Relaxed structures from a DFT study of gaseous Mn(EtCp)2; name: bis(ethylcyclopentadienyl)manganese

They can include metastable forms and fragments. An ion may have rearranged or come apart. Learned potentials proposed many of the starting structures.

The neutral form of Mn(EtCp)2 (14 C, 18 H and 1 Mn atoms, doublet), relaxed in ωB97X-D3(BJ):
33
pbc="F F F"
Mn 0.814 0.313 0.787
C -0.722 -0.027 2.253
C -0.836 -1.011 1.235
C -2.035 -1.275 0.36
C -3 -0.095 0.246
C 0.404 -1.714 1.182
C 1.279 -1.167 2.173
C 0.574 -0.115 2.833
H -1.484 0.707 2.514
H -2.575 -2.151 0.762
H -1.685 -1.572 -0.641
H -3.819 -0.322 -0.454
H -3.454 0.148 1.219
H -2.478 0.806 -0.113
H 0.634 -2.535 0.503
H 2.291 -1.503 2.395
H 0.958 0.515 3.636
C 2.112 0.562 -0.911
C 0.807 1 -1.263
C -0.055 0.471 -2.381
C 0.312 -0.938 -2.843
C 0.449 2.042 -0.357
C 1.537 2.249 0.55
C 2.567 1.323 0.202
H 2.655 -0.257 -1.383
H -1.108 0.498 -2.059
H 0.016 1.167 -3.236
H 0.291 -1.646 -2
H 1.324 -0.967 -3.278
H -0.389 -1.296 -3.613
H -0.494 2.589 -0.367
H 1.579 2.991 1.347
H 3.529 1.21 0.701

The cation of Mn(EtCp)2 (14 C, 18 H and 1 Mn atoms, charge +1, triplet), relaxed in ωB97X-D3(BJ):
33
pbc="F F F"
Mn 0.815 0.323 0.783
C -0.713 -0.042 2.247
C -0.811 -1.046 1.242
C -2.003 -1.344 0.374
C -3.023 -0.211 0.285
C 0.453 -1.713 1.19
C 1.315 -1.139 2.178
C 0.588 -0.095 2.829
H -1.49 0.68 2.5
H -2.484 -2.247 0.788
H -1.65 -1.631 -0.629
H -3.842 -0.484 -0.396
H -3.474 0.006 1.266
H -2.567 0.718 -0.091
H 0.712 -2.523 0.507
H 2.34 -1.442 2.393
H 0.961 0.554 3.621
C 2.093 0.589 -0.924
C 0.785 1.037 -1.268
C -0.085 0.518 -2.381
C 0.303 -0.865 -2.899
C 0.436 2.066 -0.339
C 1.532 2.264 0.56
C 2.559 1.339 0.196
H 2.631 -0.226 -1.408
H -1.135 0.529 -2.045
H -0.03 1.252 -3.202
H 0.292 -1.618 -2.095
H 1.309 -0.863 -3.346
H -0.399 -1.194 -3.678
H -0.513 2.604 -0.321
H 1.575 2.988 1.374
H 3.522 1.216 0.691

The anion of Mn(EtCp)2 (14 C, 18 H and 1 Mn atoms, charge -1, singlet), relaxed in ωB97X-D3(BJ):
33
pbc="F F F"
Mn 0.49 0.258 0.459
C 0.029 0.19 2.472
C -1.146 -0.04 1.68
C -2.416 0.771 1.741
C -3.221 0.754 0.441
C -0.906 -1.21 0.883
C 0.417 -1.686 1.169
C 0.995 -0.82 2.154
H 0.162 1.007 3.184
H -2.149 1.813 1.99
H -3.061 0.412 2.569
H -4.106 1.411 0.504
H -2.59 1.084 -0.398
H -3.576 -0.263 0.207
H -1.601 -1.655 0.169
H 0.9 -2.557 0.721
H 1.996 -0.909 2.58
C 2.239 1.005 -0.349
C 1.522 0.237 -1.328
C 2.062 -0.957 -2.072
C 0.981 -1.934 -2.538
C 0.239 0.858 -1.506
C 0.161 1.99 -0.627
C 1.399 2.081 0.087
H 3.249 0.79 0.008
H 2.651 -0.626 -2.952
H 2.77 -1.486 -1.41
H 0.305 -1.46 -3.268
H 0.369 -2.256 -1.682
H 1.421 -2.825 -3.019
H -0.55 0.521 -2.181
H -0.689 2.668 -0.524
H 1.655 2.833 0.837
